Relaxed structures: P-43m Cu3VS4(110) on P63/mmc WS2(0001)

2 cells of Cu3VS4(110) on 10 of WS2(0001), with [001] along [1-100]; the film is strained by +4.8% and +2.7% in the plane and −2.7% along its normal. The learned potential PET-MAD placed the film on the substrate, for up to three pairs of terminations. DFT then relaxed up to 6 Å on each side of the interface, with the rest of the substrate held and the rest of the film rigid, and the same atoms of each slab alone.

The strained slab of P-43m Cu3VS4(110) alone (36 Cu, 48 S and 12 V atoms), relaxed in r2SCAN+rVV10:
96
Lattice="0 5.4861 0 -15.837 0 0 0 0 35.84" pbc="T T F"
S -8.791 4.204 6.962
S -0.872 4.204 6.961
Cu -14.906 5.381 7.172
Cu -6.987 5.381 7.173
V -8.888 0.049 8.739
V -0.969 0.049 8.739
S -10.621 1.325 8.683
S -2.703 1.325 8.683
S -14.945 1.356 8.781
S -7.027 1.356 8.782
Cu -8.856 2.793 8.77
Cu -0.938 2.793 8.77
Cu -10.867 0.044 10.547
Cu -2.948 0.044 10.547
S -8.901 4.269 10.549
S -0.982 4.269 10.548
S -12.835 4.266 10.619
S -4.916 4.266 10.619
Cu -14.832 5.463 10.598
Cu -6.914 5.463 10.598
V -12.833 0.064 12.412
V -4.915 0.064 12.412
S -14.629 1.344 12.415
S -6.71 1.344 12.415
S -11.046 1.35 12.41
S -3.128 1.35 12.41
Cu -12.837 2.807 12.411
Cu -4.918 2.808 12.411
Cu -14.812 0.005 14.249
Cu -10.854 0.007 14.248
Cu -6.894 0.005 14.249
Cu -2.936 0.007 14.248
S -12.835 4.262 14.202
S -4.916 4.262 14.202
S -8.876 4.262 14.298
S -0.957 4.262 14.298
V -8.875 0.065 16.087
V -0.957 0.065 16.087
S -14.999 1.349 16.086
S -10.674 1.349 16.087
S -7.08 1.349 16.086
S -2.756 1.349 16.087
Cu -8.885 2.801 16.087
Cu -0.966 2.801 16.087
Cu -14.813 0.007 17.922
Cu -10.853 0.005 17.923
Cu -6.895 0.007 17.922
Cu -2.935 0.005 17.923
S -8.875 4.262 17.876
S -0.957 4.262 17.876
S -12.835 4.262 17.971
S -4.917 4.262 17.971
V -12.835 0.065 19.76
V -4.916 0.065 19.76
S -14.633 1.349 19.761
S -11.04 1.349 19.759
S -6.715 1.349 19.761
S -3.121 1.349 19.759
Cu -12.844 2.801 19.761
Cu -4.925 2.801 19.761
Cu -14.812 0.005 21.597
Cu -10.854 0.007 21.596
Cu -6.894 0.005 21.597
Cu -2.936 0.007 21.596
S -12.835 4.262 21.55
S -8.876 4.262 21.645
S -4.916 4.262 21.55
S -0.957 4.262 21.645
V -8.875 0.065 23.434
V -0.957 0.065 23.434
S -14.999 1.349 23.433
S -10.674 1.349 23.434
S -7.08 1.349 23.433
S -2.756 1.349 23.434
Cu -8.885 2.801 23.435
Cu -0.966 2.801 23.435
S -8.876 4.264 25.226
S -0.958 4.264 25.226
Cu -14.832 0.042 25.292
Cu -6.913 0.042 25.292
S -12.866 4.279 25.313
S -4.947 4.279 25.313
Cu -10.864 5.465 25.264
Cu -2.945 5.465 25.264
V -12.856 0.064 27.118
V -4.937 0.064 27.118
S -10.985 1.378 27.071
S -3.066 1.378 27.071
Cu -12.815 2.803 27.083
Cu -4.897 2.803 27.083
S -14.587 1.326 27.161
S -6.668 1.326 27.161
Cu -10.873 5.292 28.575
Cu -2.954 5.292 28.575
S -12.737 4.22 28.893
S -4.818 4.22 28.893
